Relaxed structures from a DFT study of these cases:
- trimethoxy(propyl)silane adsorbed on AlN(0001), with NH2 on three in four of the top Al atoms and NH3 on the rest
- the reaction N-H* + Si(nPr)(OMe)3 → N-Si(nPr)(OMe)2* + MeOH (Si(nPr)(OMe)3 = trimethoxy(propyl)silane) on AlN(0001), with NH2 on three in four of the top Al atoms and NH3 on the rest

They can include metastable forms and reference structures, such as a clean host or a free molecule. Learned potentials proposed many of the starting structures, and made any amorphous part.

A slab (Al48C6H52N60O3Si), relaxed in r2SCAN+rVV10 with the first 57 atoms held:
170
Lattice="10.7517 0 0 -5.3759 9.3113 0 0 0 35" pbc="T T F"
H 1.787 0.009 6
H -0.886 1.552 6
H 1.786 3.095 6
H 7.163 3.113 6
H 4.49 4.656 6
H 1.787 6.216 6
H 7.163 6.199 6
H -0.885 7.759 6
H 1.787 9.303 6
N 7.169 0.002 7.022
N 4.48 1.552 7.023
N 9.854 1.552 7.022
N 1.793 3.106 7.022
N 7.169 3.103 7.022
N -0.896 4.656 7.023
N 4.478 4.656 7.022
N -3.583 6.209 7.023
N 1.793 6.206 7.022
N -0.897 7.76 7.023
N 4.48 7.759 7.023
N -3.583 9.31 7.023
Al 3.621 0.063 7.587
Al 0.896 1.552 7.617
Al 6.199 1.552 7.587
Al 3.62 3.04 7.587
Al -1.755 3.167 7.587
Al 0.823 4.656 7.587
Al 6.272 4.656 7.617
Al -1.755 6.144 7.587
Al 3.62 6.271 7.587
Al 0.896 7.76 7.617
Al 6.199 7.759 7.587
Al 3.621 9.248 7.587
N 3.584 0 9.482
N 8.96 0 9.482
N 0.896 1.552 9.482
N 6.272 1.552 9.482
N -1.792 3.104 9.482
N 3.584 3.104 9.482
N 0.896 4.656 9.482
N 6.272 4.656 9.482
N -1.792 6.208 9.482
N 3.584 6.208 9.482
N -4.48 7.759 9.482
N 0.896 7.759 9.482
Al 1.792 0 10.07
Al 7.168 0 10.07
Al -0.896 1.552 10.07
Al 4.48 1.552 10.07
Al 1.792 3.104 10.07
Al 7.168 3.104 10.07
Al -0.896 4.656 10.07
Al 4.48 4.656 10.07
Al -3.584 6.208 10.07
Al 1.792 6.208 10.07
Al -0.896 7.759 10.07
Al 4.48 7.759 10.07
N 1.791 0.005 11.948
N -0.89 1.552 11.948
N 7.166 3.109 11.947
N 7.164 6.205 11.948
N -0.891 7.758 11.948
N 1.789 9.306 11.947
N 4.478 1.553 11.956
N 1.788 3.103 11.953
N -0.895 4.657 11.957
N 4.482 4.654 11.953
N 1.792 6.211 11.953
N 4.481 7.758 11.957
Al 8.957 0.005 12.557
Al 0.898 1.553 12.584
Al 6.277 1.552 12.554
Al 3.578 3.107 12.569
Al 8.958 3.099 12.557
Al 0.901 4.658 12.571
Al 6.271 4.657 12.582
Al -1.797 6.212 12.561
Al 3.584 6.202 12.568
Al -4.473 7.762 12.56
Al 0.896 7.758 12.583
Al -1.793 9.305 12.56
N 8.957 0.006 14.434
N 6.279 1.552 14.43
N 8.958 3.098 14.433
N -1.802 6.211 14.442
N -4.471 7.766 14.44
N -1.789 9.301 14.439
N 0.899 1.553 14.465
N 3.574 3.1 14.455
N 0.896 4.664 14.458
N 6.27 4.658 14.461
N 3.591 6.204 14.454
N 0.896 7.757 14.463
Al 4.487 1.547 14.971
Al -0.906 4.654 14.977
Al 4.484 7.769 14.973
Al 1.799 0.007 15.073
Al 7.167 0.004 15.071
Al 9.855 1.55 15.076
Al 1.78 3.107 15.096
Al 7.17 3.103 15.067
Al 4.481 4.643 15.087
Al 1.803 6.216 15.088
Al 7.158 6.208 15.075
Al -0.892 7.75 15.074
N 7.107 0.007 16.936
N 1.88 0.054 16.939
N 4.516 1.458 16.903
N 9.878 1.494 16.939
N 1.636 3.153 16.938
N 7.199 3.154 16.928
N 4.525 4.517 16.925
N -0.996 4.657 16.917
N 7.063 6.243 16.942
N 1.89 6.324 16.933
N -0.878 7.651 16.941
N 4.528 7.832 16.913
H 5.366 0.933 17.183
H 3.66 0.963 17.207
H -0.068 2.047 17.237
H 6.304 3.562 17.207
H -1.883 4.189 17.191
H -0.977 5.639 17.236
H 5.369 7.321 17.23
H 1.818 8.342 17.223
H 4.564 8.83 17.198
H 1.122 0.594 17.343
H 4.543 2.392 17.316
H -0.203 4.13 17.292
H 7.025 5.306 17.33
H 3.675 7.399 17.276
H -0.061 8.106 17.335
H 7.907 0.454 17.37
H 9.095 1.965 17.378
H 7.191 2.241 17.37
H 1.787 4.047 17.385
H 3.71 4.204 17.431
H 2.539 5.728 17.429
H -2.862 6.643 17.375
H -1.654 8.158 17.356
H -3.61 8.445 17.354
H 2.064 2.458 17.537
H 4.982 5.221 17.487
H 1.034 6.372 17.471
H 3.056 0.497 19.383
H 6.097 3.346 19.512
H 2.431 7.01 19.471
O 3.302 2.517 19.584
O 2.971 5.047 19.652
H 5.947 5.074 19.661
H 4.655 0.989 19.982
C 3.581 1.195 20.037
H -2.447 4.373 19.961
C 6.163 4.165 20.234
C 2.966 6.372 20.175
H 3.987 6.75 20.287
Si 3.403 3.788 20.612
C 7.586 4.24 20.774
H 0.56 4.255 20.973
H 3.241 1.042 21.066
H 0.759 2.496 21.108
H 2.464 6.416 21.147
H 7.849 3.324 21.309
C 5.1 3.98 21.326
H 7.7 5.075 21.469
C 0.954 3.452 21.604
O 2.348 3.627 21.85
H 5.33 3.092 21.928
H 5.118 4.821 22.028
H 0.437 3.468 22.563

A slab (Al48C6H52N60O3Si), relaxed in r2SCAN+rVV10 with the first 57 atoms held:
170
Lattice="10.7517 0 0 -5.3759 9.3113 0 0 0 35" pbc="T T F"
H 1.787 0.009 6
H -0.886 1.552 6
H 1.786 3.095 6
H 7.163 3.113 6
H 4.49 4.656 6
H 1.787 6.216 6
H 7.163 6.199 6
H -0.885 7.759 6
H 1.787 9.303 6
N 7.169 0.002 7.022
N 4.48 1.552 7.023
N 9.854 1.552 7.022
N 1.793 3.106 7.022
N 7.169 3.103 7.022
N -0.896 4.656 7.023
N 4.478 4.656 7.022
N -3.583 6.209 7.023
N 1.793 6.206 7.022
N -0.897 7.76 7.023
N 4.48 7.759 7.023
N -3.583 9.31 7.023
Al 3.621 0.063 7.587
Al 0.896 1.552 7.617
Al 6.199 1.552 7.587
Al 3.62 3.04 7.587
Al -1.755 3.167 7.587
Al 0.823 4.656 7.587
Al 6.272 4.656 7.617
Al -1.755 6.144 7.587
Al 3.62 6.271 7.587
Al 0.896 7.76 7.617
Al 6.199 7.759 7.587
Al 3.621 9.248 7.587
N 3.584 0 9.482
N 8.96 0 9.482
N 0.896 1.552 9.482
N 6.272 1.552 9.482
N -1.792 3.104 9.482
N 3.584 3.104 9.482
N 0.896 4.656 9.482
N 6.272 4.656 9.482
N -1.792 6.208 9.482
N 3.584 6.208 9.482
N -4.48 7.759 9.482
N 0.896 7.759 9.482
Al 1.792 0 10.07
Al 7.168 0 10.07
Al -0.896 1.552 10.07
Al 4.48 1.552 10.07
Al 1.792 3.104 10.07
Al 7.168 3.104 10.07
Al -0.896 4.656 10.07
Al 4.48 4.656 10.07
Al -3.584 6.208 10.07
Al 1.792 6.208 10.07
Al -0.896 7.759 10.07
Al 4.48 7.759 10.07
N 1.792 0.007 11.946
N 7.162 6.203 11.946
N -0.889 7.757 11.946
N -0.891 1.548 11.951
N 4.48 1.554 11.959
N 1.787 3.103 11.952
N 7.168 3.108 11.95
N -0.894 4.655 11.957
N 4.482 4.652 11.951
N 1.794 6.213 11.952
N 4.478 7.759 11.957
N 1.787 9.309 11.951
Al 8.953 0.003 12.564
Al 0.896 1.553 12.583
Al 6.278 1.555 12.566
Al 3.576 3.107 12.568
Al 8.96 3.096 12.562
Al 0.903 4.661 12.567
Al 6.27 4.654 12.581
Al -1.798 6.212 12.552
Al 3.585 6.2 12.567
Al -4.474 7.763 12.553
Al 0.897 7.76 12.585
Al -1.792 9.304 12.556
N 6.276 1.563 14.448
N -1.783 3.094 14.443
N -1.804 6.21 14.427
N -4.471 7.77 14.429
N -1.788 9.298 14.433
N 3.57 9.308 14.447
N 0.898 1.553 14.462
N 3.565 3.101 14.455
N 0.902 4.673 14.453
N 6.269 4.654 14.459
N 3.597 6.195 14.452
N 0.897 7.759 14.465
Al 4.477 1.548 14.972
Al -0.9 4.661 14.963
Al 4.487 7.76 14.969
Al 1.802 0.005 15.067
Al 7.155 0.009 15.093
Al 9.856 1.536 15.081
Al 1.77 3.109 15.087
Al 7.182 3.111 15.085
Al 4.485 4.635 15.086
Al 1.809 6.224 15.085
Al 7.157 6.213 15.058
Al -0.897 7.746 15.067
N 7.009 0.027 16.937
N 1.883 0.086 16.934
N 4.439 1.448 16.898
N 9.904 1.386 16.923
N 1.589 3.156 16.935
N 7.268 3.238 16.926
N 4.533 4.472 16.929
N -0.948 4.717 16.896
N 7.051 6.238 16.921
N 1.952 6.345 16.93
N -0.856 7.621 16.932
N 4.576 7.774 16.903
H 5.234 0.86 17.187
H 3.542 0.994 17.172
H -1.849 4.305 17.185
H 7.075 5.266 17.232
H -0.891 5.716 17.184
H 5.416 7.232 17.187
H -0.021 8.115 17.243
H 4.663 8.762 17.191
H 1.034 0.549 17.257
H 4.537 2.368 17.327
H -0.167 4.163 17.259
H 3.713 7.371 17.277
H 9.055 1.221 17.441
H -0.293 2.086 17.403
H 6.366 3.377 17.37
H 1.817 4.024 17.399
H 3.712 4.16 17.426
H 2.62 5.732 17.376
H -2.883 6.647 17.36
H -1.611 8.104 17.405
H -3.528 8.489 17.383
H 1.963 8.503 17.408
H 7.23 0.834 17.5
H 1.92 2.385 17.501
H 7.82 2.617 17.496
H 5.03 5.145 17.497
H 1.13 6.427 17.514
H 6.289 4.637 19.373
H 0.339 9.245 19.438
H -2.006 4.738 19.492
H -3.275 6.938 19.56
H 4.038 0.473 19.668
O 8.081 1.808 19.692
H 9.839 0.761 19.751
O 5.441 1.948 19.893
H -0.732 2.515 19.924
C 5.061 0.579 20.032
C 9.403 1.654 20.2
C 6.788 4.375 20.311
H -1.688 7.036 20.337
C -2.587 5.051 20.366
C -2.677 6.573 20.399
Si 6.846 2.531 20.487
H 5.104 0.265 21.079
H 6.146 4.771 21.109
H -2.028 4.701 21.242
H 9.396 1.547 21.287
H -3.156 6.914 21.321
O 7.058 2.085 22.053
H 5.134 2.467 22.769
C 6.183 2.514 23.082
H 6.409 3.541 23.386
H 6.319 1.859 23.943

A slab (Al48C6H52N60O3Si), relaxed in r2SCAN+rVV10 with the first 57 atoms held:
170
Lattice="10.7517 0 0 -5.3759 9.3113 0 0 0 35" pbc="T T F"
H 1.787 0.009 6
H -0.886 1.552 6
H 1.786 3.095 6
H 7.163 3.113 6
H 4.49 4.656 6
H 1.787 6.216 6
H 7.163 6.199 6
H -0.885 7.759 6
H 1.787 9.303 6
N 7.169 0.002 7.022
N 4.48 1.552 7.023
N 9.854 1.552 7.022
N 1.793 3.106 7.022
N 7.169 3.103 7.022
N -0.896 4.656 7.023
N 4.478 4.656 7.022
N -3.583 6.209 7.023
N 1.793 6.206 7.022
N -0.897 7.76 7.023
N 4.48 7.759 7.023
N -3.583 9.31 7.023
Al 3.621 0.063 7.587
Al 0.896 1.552 7.617
Al 6.199 1.552 7.587
Al 3.62 3.04 7.587
Al -1.755 3.167 7.587
Al 0.823 4.656 7.587
Al 6.272 4.656 7.617
Al -1.755 6.144 7.587
Al 3.62 6.271 7.587
Al 0.896 7.76 7.617
Al 6.199 7.759 7.587
Al 3.621 9.248 7.587
N 3.584 0 9.482
N 8.96 0 9.482
N 0.896 1.552 9.482
N 6.272 1.552 9.482
N -1.792 3.104 9.482
N 3.584 3.104 9.482
N 0.896 4.656 9.482
N 6.272 4.656 9.482
N -1.792 6.208 9.482
N 3.584 6.208 9.482
N -4.48 7.759 9.482
N 0.896 7.759 9.482
Al 1.792 0 10.07
Al 7.168 0 10.07
Al -0.896 1.552 10.07
Al 4.48 1.552 10.07
Al 1.792 3.104 10.07
Al 7.168 3.104 10.07
Al -0.896 4.656 10.07
Al 4.48 4.656 10.07
Al -3.584 6.208 10.07
Al 1.792 6.208 10.07
Al -0.896 7.759 10.07
Al 4.48 7.759 10.07
N 1.791 0.007 11.946
N 1.794 6.212 11.95
N 7.162 6.203 11.946
N -0.89 7.758 11.945
N -0.893 1.549 11.951
N 4.481 1.554 11.959
N 1.788 3.102 11.951
N 7.169 3.109 11.952
N -0.896 4.655 11.958
N 4.484 4.651 11.951
N 4.478 7.759 11.957
N 1.787 9.31 11.951
Al 8.953 0.003 12.565
Al 0.895 1.553 12.581
Al 6.278 1.556 12.569
Al 3.577 3.107 12.568
Al 8.96 3.097 12.567
Al 0.903 4.661 12.563
Al 6.271 4.655 12.584
Al -1.798 6.213 12.553
Al 3.586 6.198 12.565
Al -4.473 7.763 12.554
Al 0.897 7.759 12.58
Al -1.792 9.305 12.554
N 0.901 4.673 14.446
N -1.804 6.215 14.428
N 3.599 6.191 14.448
N -4.47 7.77 14.429
N -1.789 9.3 14.43
N 3.572 9.308 14.448
N 0.894 1.552 14.46
N 6.277 1.564 14.454
N -1.783 3.096 14.453
N 3.566 3.1 14.454
N 6.272 4.656 14.465
N 0.896 7.756 14.458
Al 4.476 1.546 14.971
Al -0.898 4.666 14.964
Al 4.486 7.757 14.966
Al 1.801 0.006 15.064
Al 9.856 1.537 15.089
Al 1.767 3.109 15.078
Al 7.18 3.114 15.094
Al 4.487 4.635 15.089
Al 1.81 6.222 15.08
Al 7.16 6.216 15.065
Al -0.895 7.75 15.063
Al 1.78 9.31 15.089
N 1.885 0.103 16.929
N 7.004 0.084 16.927
N 9.892 1.389 16.936
N 4.421 1.478 16.905
N 1.572 3.187 16.921
N 7.292 3.232 16.939
N 4.528 4.448 16.935
N -0.937 4.763 16.892
N 1.946 6.339 16.91
N 7.056 6.256 16.93
N -0.847 7.653 16.931
N 4.588 7.774 16.891
H 1.046 0.585 17.249
H 5.211 0.897 17.215
H 3.517 1.034 17.177
H -1.837 4.379 17.208
H -0.858 5.766 17.164
H 5.421 7.216 17.172
H -0.011 8.161 17.224
H 4.708 8.754 17.184
H 7.151 0.99 17.349
H 4.516 2.432 17.269
H 1.769 4.093 17.326
H -0.163 4.204 17.262
H 7.05 5.291 17.258
H 3.729 7.398 17.296
H 9.056 1.125 17.436
H -0.343 2.092 17.449
H 3.652 4.195 17.373
H 2.651 5.823 17.414
H -2.875 6.656 17.372
H -1.606 8.148 17.387
H -3.539 8.511 17.387
H 1.925 2.459 17.528
H 7.95 2.669 17.457
H 6.434 3.352 17.463
H 4.996 5.115 17.534
H 1.182 6.57 17.528
H 2.002 8.674 17.53
H 0.042 3.354 19.395
H 2.244 4.681 19.407
H 0.065 5.896 19.446
H 6.158 7.259 19.457
O 2.113 8.045 19.749
H 4.959 8.546 19.722
H 6.512 0.529 19.843
H 0.076 8.421 19.771
O 4.291 6.576 19.926
C 5.308 7.567 20.066
C -0.322 3.934 20.248
H -1.405 4.038 20.15
C 1.004 8.816 20.195
C 1.9 5.171 20.325
C 0.371 5.29 20.306
Si 2.791 6.786 20.531
H -0.117 3.349 21.149
H 2.21 4.502 21.138
H 5.622 7.652 21.111
H 0.028 5.837 21.192
H 0.937 8.82 21.286
O 2.831 7.248 22.107
H 4.26 5.888 22.795
C 3.358 6.415 23.125
H 2.619 5.673 23.446
H 3.615 7.04 23.981

A slab (Al48C6H52N60O3Si), relaxed in r2SCAN+rVV10 with the first 57 atoms held:
170
Lattice="10.7517 0 0 -5.3759 9.3113 0 0 0 35" pbc="T T F"
H 1.787 0.009 6
H -0.886 1.552 6
H 1.786 3.095 6
H 7.163 3.113 6
H 4.49 4.656 6
H 1.787 6.216 6
H 7.163 6.199 6
H -0.885 7.759 6
H 1.787 9.303 6
N 7.169 0.002 7.022
N 4.48 1.552 7.023
N 9.854 1.552 7.022
N 1.793 3.106 7.022
N 7.169 3.103 7.022
N -0.896 4.656 7.023
N 4.478 4.656 7.022
N -3.583 6.209 7.023
N 1.793 6.206 7.022
N -0.897 7.76 7.023
N 4.48 7.759 7.023
N -3.583 9.31 7.023
Al 3.621 0.063 7.587
Al 0.896 1.552 7.617
Al 6.199 1.552 7.587
Al 3.62 3.04 7.587
Al -1.755 3.167 7.587
Al 0.823 4.656 7.587
Al 6.272 4.656 7.617
Al -1.755 6.144 7.587
Al 3.62 6.271 7.587
Al 0.896 7.76 7.617
Al 6.199 7.759 7.587
Al 3.621 9.248 7.587
N 3.584 0 9.482
N 8.96 0 9.482
N 0.896 1.552 9.482
N 6.272 1.552 9.482
N -1.792 3.104 9.482
N 3.584 3.104 9.482
N 0.896 4.656 9.482
N 6.272 4.656 9.482
N -1.792 6.208 9.482
N 3.584 6.208 9.482
N -4.48 7.759 9.482
N 0.896 7.759 9.482
Al 1.792 0 10.07
Al 7.168 0 10.07
Al -0.896 1.552 10.07
Al 4.48 1.552 10.07
Al 1.792 3.104 10.07
Al 7.168 3.104 10.07
Al -0.896 4.656 10.07
Al 4.48 4.656 10.07
Al -3.584 6.208 10.07
Al 1.792 6.208 10.07
Al -0.896 7.759 10.07
Al 4.48 7.759 10.07
N 1.789 0.005 11.947
N 1.788 3.1 11.948
N 4.485 4.654 11.948
N 1.791 6.213 11.948
N 7.164 6.202 11.947
N -0.89 7.76 11.948
N -0.893 1.55 11.953
N 4.481 1.553 11.957
N 7.168 3.106 11.953
N -0.895 4.654 11.956
N 4.478 7.76 11.957
N 1.789 9.31 11.953
Al 8.955 0.003 12.57
Al 0.895 1.553 12.583
Al 6.277 1.554 12.571
Al 3.579 3.109 12.56
Al 8.959 3.098 12.569
Al 0.903 4.658 12.559
Al 6.272 4.653 12.583
Al -1.795 6.212 12.554
Al 3.582 6.201 12.559
Al -4.474 7.76 12.556
Al 0.898 7.761 12.584
Al -1.794 9.307 12.557
N 3.574 3.109 14.439
N 0.906 4.663 14.438
N -1.795 6.213 14.43
N 3.585 6.198 14.438
N -4.474 7.759 14.433
N -1.796 9.307 14.433
N 0.895 1.553 14.464
N 6.272 1.56 14.458
N -1.784 3.099 14.456
N 6.272 4.65 14.462
N 0.899 7.762 14.464
N 3.576 9.308 14.458
Al 4.47 1.552 14.978
Al -0.891 4.665 14.97
Al 4.486 7.751 14.974
Al 7.156 0.006 15.094
Al 9.86 1.541 15.088
Al 1.784 3.106 15.075
Al 7.179 3.109 15.092
Al 4.483 4.648 15.073
Al -3.584 6.208 15.066
Al 1.798 6.215 15.074
Al -0.9 7.758 15.068
Al -3.582 9.309 15.073
N 1.825 0.041 16.938
N 7.028 0.013 16.94
N 9.896 1.406 16.933
N 4.377 1.559 16.911
N 1.685 3.138 16.938
N 7.252 3.211 16.938
N 4.509 4.562 16.935
N -0.847 4.724 16.908
N 7.117 6.213 16.928
N 1.867 6.282 16.939
N -0.872 7.702 16.93
N 4.521 7.681 16.913
H 0.94 0.456 17.236
H 3.496 1.086 17.192
H 4.389 2.534 17.25
H -0.002 4.218 17.225
H 7.2 5.238 17.227
H -0.819 5.719 17.2
H 3.664 7.2 17.232
H 5.37 7.16 17.199
H -0.068 8.267 17.212
H 5.168 1.049 17.307
H 1.645 2.204 17.333
H -1.697 4.286 17.271
H 5.327 5.025 17.316
H 1.054 6.754 17.323
H 4.565 8.637 17.277
H 9.034 1.146 17.391
H 2.5 3.544 17.384
H 3.737 5.044 17.382
H 1.829 5.365 17.373
H -2.827 6.656 17.352
H -1.655 8.168 17.377
H -3.561 8.436 17.372
H 7.178 0.855 17.477
H -0.41 2.12 17.494
H 7.884 2.628 17.467
H 6.382 3.275 17.452
H 2.021 8.541 17.463
H 0.168 8.982 19.423
H 6.248 4.337 19.456
H -2.02 4.37 19.5
H 9.767 0.449 19.601
H -3.244 6.596 19.606
H 3.891 0.254 19.7
O 8.041 1.544 19.681
H 2.904 8.79 19.688
O 5.342 1.677 19.962
C 4.923 0.317 20.052
C 8.777 0.383 20.056
C 6.787 4.04 20.362
C -2.576 4.69 20.387
C -2.641 6.213 20.433
H -1.645 6.66 20.359
Si 6.792 2.196 20.514
H 8.878 0.316 21.14
H -0.407 9.267 21.084
H -2.002 4.321 21.244
H 6.182 4.425 21.195
H -3.098 6.556 21.365
O 7.017 1.679 22.056
H 5.075 1.91 22.782
C 6.118 2.013 23.1
H 6.279 3.04 23.44
H 6.294 1.336 23.936

A slab (Al48C6H52N60O3Si), relaxed in r2SCAN+rVV10 with the first 57 atoms held:
170
Lattice="10.7517 0 0 -5.3759 9.3113 0 0 0 35" pbc="T T F"
H 1.787 0.009 6
H -0.886 1.552 6
H 1.786 3.095 6
H 7.163 3.113 6
H 4.49 4.656 6
H 1.787 6.216 6
H 7.163 6.199 6
H -0.885 7.759 6
H 1.787 9.303 6
N 7.169 0.002 7.022
N 4.48 1.552 7.023
N 9.854 1.552 7.022
N 1.793 3.106 7.022
N 7.169 3.103 7.022
N -0.896 4.656 7.023
N 4.478 4.656 7.022
N -3.583 6.209 7.023
N 1.793 6.206 7.022
N -0.897 7.76 7.023
N 4.48 7.759 7.023
N -3.583 9.31 7.023
Al 3.621 0.063 7.587
Al 0.896 1.552 7.617
Al 6.199 1.552 7.587
Al 3.62 3.04 7.587
Al -1.755 3.167 7.587
Al 0.823 4.656 7.587
Al 6.272 4.656 7.617
Al -1.755 6.144 7.587
Al 3.62 6.271 7.587
Al 0.896 7.76 7.617
Al 6.199 7.759 7.587
Al 3.621 9.248 7.587
N 3.584 0 9.482
N 8.96 0 9.482
N 0.896 1.552 9.482
N 6.272 1.552 9.482
N -1.792 3.104 9.482
N 3.584 3.104 9.482
N 0.896 4.656 9.482
N 6.272 4.656 9.482
N -1.792 6.208 9.482
N 3.584 6.208 9.482
N -4.48 7.759 9.482
N 0.896 7.759 9.482
Al 1.792 0 10.07
Al 7.168 0 10.07
Al -0.896 1.552 10.07
Al 4.48 1.552 10.07
Al 1.792 3.104 10.07
Al 7.168 3.104 10.07
Al -0.896 4.656 10.07
Al 4.48 4.656 10.07
Al -3.584 6.208 10.07
Al 1.792 6.208 10.07
Al -0.896 7.759 10.07
Al 4.48 7.759 10.07
N 1.792 0.008 11.945
N 7.162 6.203 11.945
N -0.889 7.758 11.945
N -0.892 1.548 11.951
N 4.48 1.554 11.959
N 1.787 3.103 11.952
N 7.168 3.108 11.951
N -0.894 4.654 11.957
N 4.483 4.651 11.951
N 1.794 6.213 11.952
N 4.478 7.759 11.957
N 1.787 9.31 11.952
Al 8.953 0.003 12.567
Al 0.896 1.554 12.583
Al 6.278 1.555 12.568
Al 3.576 3.107 12.57
Al 8.96 3.096 12.564
Al 0.903 4.661 12.566
Al 6.27 4.654 12.58
Al -1.798 6.213 12.551
Al 3.586 6.199 12.567
Al -4.474 7.764 12.55
Al 0.897 7.76 12.584
Al -1.792 9.304 12.555
N -1.783 3.095 14.448
N -1.805 6.213 14.424
N -4.47 7.772 14.423
N -1.788 9.298 14.43
N 0.896 1.554 14.462
N 6.276 1.563 14.454
N 3.564 3.099 14.457
N 0.902 4.676 14.451
N 6.27 4.653 14.458
N 3.599 6.193 14.452
N 0.896 7.759 14.463
N 3.571 9.307 14.451
Al 4.475 1.544 14.972
Al -0.901 4.666 14.962
Al 4.492 7.758 14.969
Al 1.803 0.003 15.066
Al 7.155 0.004 15.091
Al 9.857 1.538 15.084
Al 1.766 3.111 15.087
Al 7.18 3.113 15.086
Al 4.489 4.633 15.091
Al 1.811 6.225 15.083
Al 7.157 6.215 15.053
Al -0.899 7.747 15.068
N 7.008 0.044 16.938
N 1.872 0.137 16.921
N 9.883 1.385 16.931
N 4.425 1.463 16.904
N 1.563 3.172 16.933
N 7.286 3.23 16.932
N 4.516 4.433 16.931
N -0.953 4.746 16.891
N 7.014 6.239 16.902
N 1.96 6.357 16.926
N -0.845 7.622 16.929
N 4.585 7.753 16.898
H 1.006 0.586 17.216
H 5.202 0.867 17.214
H 3.51 1.037 17.171
H -1.859 4.352 17.183
H 7.048 5.284 17.249
H -0.885 5.752 17.163
H 5.42 7.186 17.175
H -0.02 8.131 17.246
H 4.695 8.73 17.2
H 4.536 2.411 17.275
H -0.181 4.187 17.263
H 3.715 7.362 17.267
H 7.171 0.901 17.445
H 9.037 1.12 17.413
H 6.412 3.361 17.429
H 1.776 4.043 17.398
H 3.653 4.129 17.359
H 2.623 5.74 17.375
H -3.004 6.725 17.401
H -1.608 8.052 17.437
H -0.365 2.089 17.456
H 1.885 2.399 17.501
H 7.903 2.628 17.454
H 1.14 6.452 17.51
H -3.47 8.601 17.475
H 1.979 8.559 17.458
H 4.977 5.079 17.56
H -2.453 5.588 19.231
H -1.462 3.214 19.343
H 5.114 9.079 19.46
H 3.301 6.957 19.649
H 1.196 0.74 19.705
O 5.114 5.951 19.706
H 6.839 3.625 19.783
H 3.219 5.189 19.757
O -3.889 8.039 19.918
C 3.759 6.073 20.105
C -4.728 9.179 20.062
C -2.862 5.45 20.236
C 8.854 3.099 20.339
H 8.632 2.039 20.488
C 7.606 3.964 20.485
Si 6.425 6.557 20.462
H -2.077 5.801 20.919
H 0.362 0.022 21.108
H -1.132 3.387 21.065
H 3.668 6.141 21.191
H 7.182 3.829 21.486
O 5.964 6.679 22.037
H -3.373 8.091 22.642
C -3.935 7.232 23.024
H -3.221 6.484 23.385
H 6.205 7.56 23.865
